Relaxed structures from a DFT study of these cases:
- bis(cyclopentadienyl)dihydridomolybdenum adsorbed on bare Pt(111)
- the reaction MoCp2H2 → MoH2(C5H5)* + C5H5* (MoCp2H2 = bis(cyclopentadienyl)dihydridomolybdenum) on bare Pt(111)
- the reaction MoCp2H2 → C10H11Mo* + H* (by C-H scission; MoCp2H2 = bis(cyclopentadienyl)dihydridomolybdenum) on bare Pt(111)
- the reaction MoCp2H2 → MoH(C5H5)2* + H* (MoCp2H2 = bis(cyclopentadienyl)dihydridomolybdenum) on bare Pt(111)

They can include metastable forms and reference structures, such as a clean host or a free molecule. Learned potentials proposed many of the starting structures, and made any amorphous part.

A slab (C10H12MoPt64), relaxed in r2SCAN+rVV10 with the first 32 atoms held:
87
Lattice="11.1024 0 0 -5.5512 9.615 0 0 0 27.5" pbc="T T F"
Pt 0 1.603 6
Pt 2.776 1.603 6
Pt 5.551 1.603 6
Pt 8.327 1.603 6
Pt -1.388 4.006 6
Pt 1.388 4.006 6
Pt 4.163 4.006 6
Pt 6.939 4.006 6
Pt -2.776 6.41 6
Pt 0 6.41 6
Pt 2.776 6.41 6
Pt 5.551 6.41 6
Pt -4.163 8.814 6
Pt -1.388 8.814 6
Pt 1.388 8.814 6
Pt 4.163 8.814 6
Pt 1.388 0.801 8.266
Pt 4.163 0.801 8.266
Pt 6.939 0.801 8.266
Pt 9.715 0.801 8.266
Pt 0 3.205 8.266
Pt 2.776 3.205 8.266
Pt 5.551 3.205 8.266
Pt 8.327 3.205 8.266
Pt -1.388 5.609 8.266
Pt 1.388 5.609 8.266
Pt 4.163 5.609 8.266
Pt 6.939 5.609 8.266
Pt -2.776 8.012 8.266
Pt 0 8.012 8.266
Pt 2.776 8.012 8.266
Pt 5.551 8.012 8.266
Pt 0.004 0.006 10.498
Pt 2.788 0.026 10.516
Pt 5.564 0.012 10.504
Pt 1.41 2.413 10.503
Pt 4.198 2.419 10.533
Pt -0.034 4.79 10.528
Pt 2.799 4.81 10.509
Pt 8.31 4.809 10.537
Pt -4.162 7.22 10.497
Pt -1.385 7.218 10.492
Pt 1.391 7.21 10.491
Pt 4.165 7.215 10.496
Pt 8.332 0.041 10.559
Pt 6.965 2.416 10.592
Pt 9.695 2.41 10.561
Pt 5.573 4.794 10.579
Pt 0.083 1.603 12.746
Pt 2.828 1.638 12.838
Pt 5.589 1.564 12.832
Pt 1.374 4.044 12.763
Pt 0.009 6.428 12.792
Pt -2.764 6.473 12.781
Pt 2.769 6.456 12.795
Pt 5.566 6.474 12.798
Pt -4.131 8.839 12.793
Pt -1.369 8.807 12.78
Pt 1.385 8.783 12.794
Pt 4.201 8.798 12.792
Pt -1.394 4.052 12.897
Pt 4.157 4.096 12.881
Pt 8.363 1.538 13.002
Pt 6.949 4.094 12.974
H 3.864 4.064 14.603
C -2.024 3.645 14.85
C 9.176 2.17 14.94
Mo 4.749 2.544 14.989
C 7.603 3.941 14.958
H 10.111 1.66 15.149
H 2.12 1.037 15.214
C 7.89 1.604 15.157
H 7.345 4.884 15.437
H 7.754 0.585 15.501
C 6.934 2.704 15.525
H -1.341 4.239 15.461
H 5.139 3.995 15.709
H -1.202 9.243 15.692
C 2.941 1.353 15.846
C 4.111 0.591 16.123
H 2.306 3.38 16.53
C 3.033 2.584 16.55
H 6.953 2.793 16.621
C 4.909 1.34 17.017
C 4.254 2.572 17.282
H 5.864 1.031 17.41
H 4.609 3.354 17.933
